Relaxed point defects in GeSeS (I212121)

Each is one defect in a periodic cell, named by the atoms that it adds and removes. Nearby atoms may have rearranged, and its site needn't be the most stable one. Unless it was free, the lattice is the bulk crystal's, which may come from another functional.

S in place of one Ge atom (Ge15S17Se16, charge +2), loosely relaxed in r2SCAN+rVV10:
48
Lattice="-11.1979 0 0 0 -11.5419 0 -5.599 -5.7709 9.3568" pbc="T T T"
S -1.237 -8.862 0.056
S -9.96 -11.29 0.151
Ge -5.6 -4.328 0.945
Ge -5.595 -10.118 1.072
Ge -11.207 -4.308 1.092
S -11.187 -10.023 1.204
Se -7.09 -5.732 2.103
Se -12.497 -5.92 2.245
Se -4.122 -2.97 2.164
Se -6.999 -11.534 2.349
Se -4.194 -8.691 2.339
Se -9.926 -2.715 2.277
Se -1.992 -11.617 2.928
Se -9.248 -8.605 2.863
Ge -5.538 -13.082 3.347
Ge -5.675 -7.144 3.312
Ge -11.413 -13.139 3.723
Ge -11.006 -7.066 3.666
S -3.724 -11.853 4.392
S -7.483 -8.362 4.358
S -12.514 -8.438 4.637
S -4.348 -5.907 4.614
S -6.867 -14.307 4.65
S -9.904 -11.769 4.691
S -9.885 -5.608 4.908
S -12.519 -3.071 4.969
Ge -14.073 -7.222 5.714
Ge -8.329 -12.979 5.751
Ge -13.841 -13.183 6.009
Ge -8.549 -7.025 5.956
Se -6.903 -11.435 6.82
Se -4.291 -8.737 6.836
Se -12.515 -11.546 7.029
Se -9.89 -8.622 7.022
Se -9.656 -14.394 7.111
Se -4.326 -14.348 7.13
Se -12.747 -5.83 7.093
Se -6.873 -5.849 7.078
Ge -14.032 -10.091 8.124
Ge -8.359 -10.067 8.106
Ge -8.312 -15.935 8.274
Ge -14.089 -15.842 8.28
S -9.742 -11.427 9.22
S -12.626 -8.74 9.23
S -9.788 -17.236 9.334
S -12.581 -14.548 9.3
S -15.393 -11.391 9.325
S -6.999 -8.764 9.306

S in place of one Ge atom (Ge15S17Se16, charge +1, atomic moments summing to 0.7 μB), loosely relaxed in r2SCAN+rVV10:
48
Lattice="-11.1979 0 0 0 -11.5419 0 -5.599 -5.7709 9.3568" pbc="T T T"
S -7.064 -8.753 0.008
S -1.293 -9.007 0.153
Ge -5.608 -4.35 1.023
Ge -5.624 -10.061 1.123
Ge -11.211 -4.324 1.105
S -11.25 -10.302 1.162
Se -7.069 -5.747 2.23
Se -4.134 -2.942 2.202
Se -4.173 -8.628 2.312
Se -1.385 -5.81 2.305
Se -9.863 -2.783 2.291
Se -7.026 -11.507 2.365
Se -1.784 -11.583 2.648
Se -9.503 -8.519 2.678
Ge -5.542 -13.029 3.376
Ge -5.618 -7.133 3.456
Ge -11.328 -13.071 3.647
Ge -11.089 -7.104 3.615
S -3.809 -11.797 4.365
S -6.893 -14.282 4.642
S -7.076 -8.421 4.598
S -4.231 -5.844 4.639
S -9.848 -11.721 4.682
S -12.574 -8.44 4.683
S -12.527 -14.507 4.864
S -9.863 -5.7 4.862
Ge -8.341 -12.975 5.777
Ge -14.061 -7.203 5.785
Ge -8.438 -7.111 5.836
Ge -13.91 -13.109 5.896
Se -6.897 -11.505 6.92
Se -4.305 -8.707 6.903
Se -4.328 -14.382 7.046
Se -12.551 -11.55 7.008
Se -9.827 -8.632 6.985
Se -9.725 -14.361 7.115
Se -12.695 -5.811 7.137
Se -6.922 -5.792 7.051
Ge -14.036 -10.091 8.143
Ge -8.363 -10.077 8.134
Ge -8.394 -15.942 8.23
Ge -14.088 -15.826 8.251
S -15.57 -17.208 9.338
S -9.857 -17.204 9.347
S -15.393 -11.406 9.333
S -9.76 -11.42 9.259
S -12.614 -8.774 9.269
S -6.985 -8.765 9.305

Se in place of one Ge atom (Ge15S16Se17, charge +2), loosely relaxed in r2SCAN+rVV10:
48
Lattice="-11.1979 0 0 0 -11.5419 0 -5.599 -5.7709 9.3568" pbc="T T T"
S -9.867 -11.395 0.064
S -1.327 -8.825 0.082
Ge -5.61 -4.328 0.955
Ge -5.615 -10.096 1.069
Ge -11.194 -4.315 1.094
Se -11.185 -10.102 1.298
Se -7.096 -5.731 2.123
Se -4.137 -2.954 2.164
Se -7.013 -11.519 2.347
Se -4.208 -8.677 2.334
Se -12.467 -5.929 2.263
Se -9.91 -2.72 2.273
Se -1.98 -11.597 2.891
Se -9.205 -8.617 2.912
Ge -5.554 -13.066 3.348
Ge -5.668 -7.129 3.334
Ge -11.41 -13.126 3.696
Ge -10.976 -7.071 3.684
S -3.761 -11.845 4.389
S -7.436 -8.354 4.409
S -6.883 -14.298 4.644
S -12.494 -8.447 4.637
S -4.322 -5.891 4.612
S -9.909 -11.757 4.68
S -9.858 -5.605 4.919
S -12.534 -3.052 4.93
Ge -8.346 -12.974 5.746
Ge -14.055 -7.22 5.703
Ge -13.871 -13.175 5.976
Ge -8.532 -7.019 5.986
Se -6.916 -11.45 6.836
Se -4.281 -8.727 6.827
Se -12.529 -11.559 7.015
Se -9.878 -8.622 7.038
Se -9.688 -14.399 7.082
Se -4.334 -14.377 7.096
Se -12.713 -5.824 7.056
Se -6.871 -5.838 7.121
Ge -14.032 -10.095 8.115
Ge -8.364 -10.081 8.129
Ge -14.071 -15.849 8.24
Ge -8.337 -15.913 8.27
S -9.757 -11.435 9.236
S -12.632 -8.747 9.228
S -9.816 -17.216 9.325
S -12.607 -14.535 9.292
S -15.394 -11.398 9.311
S -7.001 -8.775 9.323

Se in place of one Ge atom (Ge15S16Se17, charge +1, atomic moments summing to 0.7 μB), loosely relaxed in r2SCAN+rVV10:
48
Lattice="-11.1979 0 0 0 -11.5419 0 -5.599 -5.7709 9.3568" pbc="T T T"
S -4.19 -11.424 0.021
S -1.353 -8.815 0.028
Ge -11.206 -4.313 1.106
Ge -5.602 -4.324 1.092
Se -11.186 -10.129 1.228
Ge -5.603 -10.094 1.154
Se -7.038 -11.545 2.33
Se -4.169 -8.656 2.338
Se -7.031 -5.762 2.304
Se -1.427 -5.761 2.31
Se -9.807 -2.863 2.326
Se -4.177 -2.892 2.307
Se -1.621 -11.661 2.448
Se -9.621 -8.487 2.37
Ge -5.612 -13.014 3.513
Ge -5.588 -7.17 3.516
Ge -11.169 -7.128 3.548
Ge -11.274 -13.063 3.582
S -4.169 -11.698 4.623
S -6.988 -8.501 4.647
S -4.155 -5.862 4.642
S -7.029 -14.32 4.66
S -9.881 -11.689 4.677
S -12.535 -8.508 4.663
S -9.774 -5.821 4.715
S -12.625 -14.402 4.764
Ge -14.013 -13.015 5.837
Ge -8.401 -12.961 5.787
Ge -14.003 -7.23 5.783
Ge -8.394 -7.201 5.816
Se -4.267 -14.446 7.029
Se -12.584 -11.564 7.012
Se -6.96 -11.533 6.981
Se -9.829 -8.656 6.984
Se -4.237 -8.673 6.97
Se -6.949 -5.774 7.026
Se -9.801 -14.364 7.099
Se -12.581 -5.852 7.093
Ge -8.411 -15.905 8.201
Ge -13.978 -15.844 8.182
Ge -14.01 -10.104 8.197
Ge -8.393 -10.087 8.188
S -12.594 -14.545 9.347
S -15.407 -11.425 9.345
S -9.793 -11.422 9.319
S -12.608 -8.767 9.319
S -6.995 -8.756 9.32
S -15.402 -17.188 9.355

Ge in place of one S atom (Ge17S15Se16, charge -2), loosely relaxed in r2SCAN+rVV10:
48
Lattice="-11.1979 0 0 0 -11.5419 0 -5.599 -5.7709 9.3568" pbc="T T T"
S -4.24 -5.731 0.023
S -7.04 -3.009 0.008
S -1.48 -8.627 0.439
Ge -5.537 -10.066 1.009
Ge -11.275 -4.314 1.031
Ge -5.646 -4.384 1.116
Ge -11.14 -10.062 1.271
Se -7.015 -11.493 2.214
Se -4.182 -2.882 2.221
Se -1.449 -5.747 2.267
Se -9.856 -2.893 2.277
Se -4.253 -8.626 2.352
Se -7.099 -5.748 2.367
Se -9.679 -8.635 2.466
Se -12.654 -11.405 2.616
Ge -5.601 -12.973 3.428
Ge -11.133 -7.116 3.517
Ge -11.269 -13.021 3.563
Ge -5.731 -7.246 3.614
S -6.974 -14.336 4.537
S -4.23 -11.668 4.612
S -12.605 -8.47 4.56
S -4.201 -5.881 4.56
S -9.761 -11.778 4.674
S -9.861 -5.791 4.677
S -12.585 -14.347 4.769
S -7.094 -8.409 4.858
Ge -13.962 -7.145 5.731
Ge -8.328 -13.069 5.791
Ge -14.041 -12.983 5.825
Ge -8.512 -7 6.202
Se -10.004 -8.939 6.786
Se -12.575 -11.433 6.882
Se -4.222 -8.627 6.902
Se -12.545 -5.692 6.876
Se -9.551 -14.682 6.988
Se -4.262 -14.432 6.976
Se -6.983 -11.627 7.064
Se -6.258 -5.584 7.509
Ge -8.548 -10.16 8.108
Ge -14.008 -10.057 8.143
Ge -14.066 -15.955 8.239
Ge -8.029 -15.83 8.414
S -12.508 -14.552 9.173
S -7.091 -8.803 9.202
Ge -15.688 -6.047 9.247
S -9.655 -17.166 9.296
S -15.427 -11.39 9.254

Ge in place of one S atom (Ge17S15Se16, charge -3, atomic moments summing to 0.6 μB), loosely relaxed in r2SCAN+rVV10:
48
Lattice="-11.1979 0 0 0 -11.5419 0 -5.599 -5.7709 9.3568" pbc="T T T"
S -7.018 -3.01 0.029
S -4.213 -5.713 0.095
S -1.532 -8.654 0.354
Ge -11.229 -4.278 1.042
Ge -5.637 -10.179 1.094
Ge -11.192 -10.067 1.175
Ge -5.633 -4.366 1.167
Se -4.265 -8.634 2.301
Se -1.395 -5.746 2.27
Se -9.802 -2.847 2.276
Se -4.217 -2.843 2.289
Se -7.203 -11.543 2.422
Se -9.698 -8.641 2.366
Se -7.092 -5.735 2.402
Se -12.668 -11.414 2.573
Ge -11.269 -13.003 3.54
Ge -5.683 -12.967 3.509
Ge -11.079 -7.125 3.505
Ge -5.697 -7.28 3.584
S -12.557 -8.477 4.537
S -4.142 -5.916 4.504
S -4.25 -11.667 4.643
S -7.003 -14.35 4.666
S -12.605 -14.32 4.727
S -9.812 -11.76 4.706
S -9.781 -5.859 4.708
S -7.052 -8.441 4.834
Ge -13.916 -7.158 5.707
Ge -8.405 -13.065 5.848
Ge -14.009 -12.95 5.856
Ge -8.414 -7.053 6.26
Se -10.006 -8.94 6.837
Se -4.242 -14.438 6.939
Se -12.479 -11.407 6.864
Se -4.182 -8.647 6.861
Se -12.525 -5.698 6.87
Se -9.693 -14.566 7.06
Se -7.011 -11.609 7.069
Se -6.072 -5.43 7.274
Ge -13.946 -10.049 8.113
Ge -14.081 -15.984 8.233
Ge -8.542 -10.148 8.153
Ge -8.074 -15.897 8.297
Ge -15.774 -6.085 9.12
S -12.579 -14.596 9.233
S -15.401 -11.347 9.226
S -7.084 -8.774 9.228
S -9.694 -17.152 9.29

Ge in place of one Se atom (Ge17S16Se15, charge -2), loosely relaxed in r2SCAN+rVV10:
48
Lattice="-11.1979 0 0 0 -11.5419 0 -5.599 -5.7709 9.3568" pbc="T T T"
S -9.845 -5.594 0.037
S -4.231 -5.508 0.083
S -4.113 -11.421 0.178
S -1.119 -8.869 0.206
Ge -5.835 -10.192 1.096
Ge -10.853 -10.301 1.178
Ge -11.278 -4.264 1.178
Ge -5.66 -4.196 1.21
Ge -7.711 -11.668 1.947
Se -4.341 -8.69 2.246
Se -7.093 -5.71 2.339
Se -9.728 -2.879 2.345
Se -12.453 -11.595 2.364
Se -4.39 -2.671 2.434
Se -9.087 -9.477 2.486
Se -1.508 -5.524 2.478
Ge -11.109 -7.329 3.119
Ge -5.641 -7.184 3.48
Ge -11.125 -13.046 3.649
Ge -5.92 -12.684 3.593
S -12.623 -8.544 4.458
S -4.169 -11.583 4.635
S -9.856 -5.913 4.597
S -4.194 -5.905 4.605
S -12.572 -14.301 4.779
S -6.965 -8.457 4.765
S -6.926 -14.293 4.883
S -9.753 -11.773 4.885
Ge -13.952 -7.29 5.658
Ge -14.025 -12.914 5.788
Ge -8.48 -7.118 5.787
Ge -8.34 -13.065 6.036
Se -12.512 -5.801 6.81
Se -4.246 -14.436 6.902
Se -4.247 -8.648 6.944
Se -12.592 -11.503 7.049
Se -9.866 -8.643 6.971
Se -6.964 -11.489 7.142
Se -6.984 -5.772 7.05
Se -9.731 -14.382 7.368
Ge -13.937 -15.881 7.981
Ge -14.058 -10.061 8.202
Ge -8.426 -9.993 8.257
Ge -8.272 -15.893 8.444
S -12.506 -14.553 9.017
S -15.314 -5.789 9.037
S -12.674 -8.71 9.348
S -6.995 -8.658 9.339

Ge in place of one Se atom (Ge17S16Se15, charge -1, atomic moments summing to 0.5 μB), loosely relaxed in r2SCAN+rVV10:
48
Lattice="-11.1979 0 0 0 -11.5419 0 -5.599 -5.7709 9.3568" pbc="T T T"
S -1.362 -8.804 0.007
S -4.203 -5.641 0.005
S -6.981 -2.99 0
S -1.384 -3.006 0.002
S -4.183 -11.411 0.063
Ge -11.143 -10.104 1.135
Ge -11.172 -4.317 1.143
Ge -5.744 -10.167 1.205
Ge -5.589 -4.313 1.172
Se -12.577 -11.552 2.333
Ge -7.448 -11.533 2.324
Se -9.703 -8.669 2.35
Se -4.195 -8.641 2.264
Se -7.046 -5.776 2.329
Se -1.408 -5.769 2.332
Se -9.717 -2.905 2.354
Se -4.202 -2.92 2.42
Ge -11.159 -12.997 3.549
Ge -5.758 -12.912 3.453
Ge -11.167 -7.219 3.519
Ge -5.585 -7.229 3.492
S -4.204 -11.672 4.605
S -12.581 -14.293 4.675
S -12.586 -8.525 4.659
S -6.977 -8.539 4.681
S -9.767 -5.91 4.679
S -4.199 -5.899 4.655
S -6.938 -14.35 4.794
S -9.783 -11.708 4.756
Ge -14.018 -12.938 5.769
Ge -13.994 -7.205 5.802
Ge -8.37 -7.222 5.839
Ge -8.366 -13.057 5.871
Se -4.236 -14.424 6.941
Se -12.549 -11.525 6.992
Se -6.958 -11.549 7.04
Se -9.827 -8.661 7.016
Se -4.227 -8.652 7.007
Se -12.555 -5.775 6.996
Se -6.937 -5.794 7.04
Se -9.828 -14.427 7.1
Ge -13.961 -15.792 8.155
Ge -13.966 -10.08 8.192
Ge -8.395 -10.104 8.223
Ge -8.403 -15.912 8.256
S -12.525 -14.5 9.223
S -15.372 -17.153 9.268
S -15.37 -11.397 9.347
